Relaxed structures: P63/mmc WSe2(0001) on R3m MoS2(0001)

1 cell of WSe2(0001) on 1 of MoS2(0001), with [1-210] along [1-210]; the film is strained by −3.7% and −3.7% in the plane and +2.4% along its normal. The learned potential PET-MAD placed the film on the substrate, for up to three pairs of terminations. DFT then relaxed up to 6 Å on each side of the interface, with the rest of the substrate held and the rest of the film rigid, and the same atoms of each slab alone.

The strained slab of P63/mmc WSe2(0001) alone (8 Se and 4 W atoms), relaxed in r2SCAN+rVV10:
12
Lattice="3.1776 0 0 -1.5888 2.7519 0 0 0 38.4" pbc="T T F"
Se -0.009 1.837 7.356
W 3.169 0.002 9.065
Se -0.009 1.837 10.774
Se 1.59 0.908 14.092
W 1.59 2.743 15.803
Se 1.59 0.909 17.514
Se 1.585 2.736 20.79
W 1.585 0.901 22.501
Se 1.585 2.736 24.212
Se 1.599 0.903 27.558
W -1.58 2.739 29.267
Se 1.6 0.907 30.982
